Relaxed crystal structures

RbSb3Se5 (Pnma), relaxed in r2SCAN+rVV10:
{"group": "Pnma", "cell": {"a": 22.139, "b": 4.06, "c": 12.286}, "sites": [["Rb", "4c", 0.092, 0.25, 0.1755], ["Sb", "4c", 0.1613, 0.25, 0.8327], ["Sb", "4c", 0.1978, 0.25, 0.473], ["Sb", "4c", 0.4407, 0.25, 0.1213], ["Se", "4c", 0.0388, 0.25, 0.7841], ["Se", "4c", 0.0772, 0.25, 0.4563], ["Se", "4c", 0.2958, 0.25, 0.8217], ["Se", "4c", 0.3213, 0.25, 0.1572], ["Se", "4c", 0.3387, 0.25, 0.4855]]}

RbSbSe2 (C2/c), relaxed in r2SCAN+rVV10:
{"group": "C2/c", "cell": {"a": 9.279, "b": 9.845, "c": 7.193, "beta": 120.46}, "sites": [["Rb", "4e", 0, 0.6493, 0.25], ["Sb", "4e", 0, 0.0871, 0.25], ["Se", "8f", 0.2044, 0.927, 0.2154]]}

RbSbTe2 (Fd-3m), relaxed in r2SCAN+rVV10:
{"group": "Fd-3m", "origin": 2, "cell": {"a": 13.3}, "sites": [["Rb", "16c", 0, 0, 0], ["Sb", "16d", 0.5, 0.5, 0.5], ["Te", "32e", 0.2654, 0.2654, 0.2654]]}

RbSb3Te5 (Pnma), relaxed in r2SCAN+rVV10:
{"group": "Pnma", "cell": {"a": 23.786, "b": 4.33, "c": 12.655}, "sites": [["Rb", "4c", 0.0835, 0.25, 0.1526], ["Sb", "4c", 0.1684, 0.25, 0.8189], ["Sb", "4c", 0.195, 0.25, 0.4577], ["Sb", "4c", 0.4391, 0.25, 0.1164], ["Te", "4c", 0.0436, 0.25, 0.7913], ["Te", "4c", 0.0706, 0.25, 0.4453], ["Te", "4c", 0.2997, 0.25, 0.7981], ["Te", "4c", 0.3159, 0.25, 0.1432], ["Te", "4c", 0.3264, 0.25, 0.4828]]}

RbTlSb2Te4 (R-3m), relaxed in r2SCAN+rVV10:
{"group": "R-3m", "cell": {"a": 4.453, "c": 49.058}, "sites": [["Rb", "3a", 0, 0, 0], ["Tl", "3b", 0, 0, 0.5], ["Sb", "6c", 0, 0, 0.2464], ["Te", "6c", 0, 0, 0.1221], ["Te", "6c", 0, 0, 0.3854]]}

RbTlSb2Te4 (R-3m), relaxed in HSE06:
{"group": "R-3m", "cell": {"a": 4.47, "c": 49.452}, "sites": [["Rb", "3a", 0, 0, 0], ["Tl", "3b", 0, 0, 0.5], ["Sb", "6c", 0, 0, 0.2466], ["Te", "6c", 0, 0, 0.1211], ["Te", "6c", 0, 0, 0.386]]}

RbTlSb2Te4 (P2/m), relaxed in r2SCAN+rVV10:
{"group": "P2/m", "cell": {"a": 7.666, "b": 4.442, "c": 8.657, "beta": 107.27}, "sites": [["Rb", "1a", 0, 0, 0], ["Tl", "1e", 0.5, 0.5, 0], ["Sb", "1g", 0.5, 0, 0.5], ["Sb", "1f", 0, 0.5, 0.5], ["Te", "2m", 0.2399, 0, 0.7098], ["Te", "2n", 0.7322, 0.5, 0.7066]]}

RbInSb2Te4 (R-3m), relaxed in r2SCAN+rVV10:
{"group": "R-3m", "cell": {"a": 4.457, "c": 47.873}, "sites": [["Rb", "3a", 0, 0, 0], ["In", "3b", 0, 0, 0.5], ["Sb", "6c", 0, 0, 0.2442], ["Te", "6c", 0, 0, 0.1258], ["Te", "6c", 0, 0, 0.3868]]}

Rb2PbSb4Te8 (P2/m), relaxed in r2SCAN+rVV10:
{"group": "P2/m", "cell": {"a": 7.644, "b": 4.413, "c": 16.148, "beta": 99.08}, "sites": [["Pb", "1a", 0, 0, 0], ["Rb", "1g", 0.5, 0, 0.5], ["Rb", "1f", 0, 0.5, 0.5], ["Sb", "2m", 0.756, 0, 0.2404], ["Sb", "2n", 0.2426, 0.5, 0.2186], ["Te", "2m", 0.378, 0, 0.1171], ["Te", "2n", 0.8686, 0.5, 0.1209], ["Te", "2m", 0.1146, 0, 0.338], ["Te", "2n", 0.6131, 0.5, 0.3395]]}

RbAgSb2Te4 (R-3m), relaxed in r2SCAN+rVV10:
{"group": "R-3m", "cell": {"a": 4.395, "c": 46.263}, "sites": [["Rb", "3a", 0, 0, 0], ["Ag", "3b", 0, 0, 0.5], ["Sb", "6c", 0, 0, 0.2402], ["Te", "6c", 0, 0, 0.1317], ["Te", "6c", 0, 0, 0.3892]]}

RbTlSb2Te4 (R-3m), relaxed in r2SCAN+rVV10:
{"group": "R-3m", "cell": {"a": 4.454, "c": 97.951}, "sites": [["Sb", "3a", 0, 0, 0], ["Sb", "3b", 0, 0, 0.5], ["Sb", "6c", 0, 0, 0.2462], ["Tl", "6c", 0, 0, 0.1269], ["Rb", "6c", 0, 0, 0.3769], ["Te", "6c", 0, 0, 0.0697], ["Te", "6c", 0, 0, 0.1842], ["Te", "6c", 0, 0, 0.3158], ["Te", "6c", 0, 0, 0.438]]}

RbTlSb2Te4 (C2), relaxed in r2SCAN+rVV10:
{"group": "C2", "cell": {"a": 9.584, "b": 9.898, "c": 7.805, "beta": 121.99}, "sites": [["Rb", "2a", 0, 0.645, 0], ["Tl", "2b", 0, 0.3596, 0.5], ["Sb", "2a", 0, 0.0853, 0], ["Sb", "2b", 0, 0.918, 0.5], ["Te", "4c", 0.2197, 0.9117, 0.9725], ["Te", "4c", 0.2177, 0.0905, 0.4663]]}
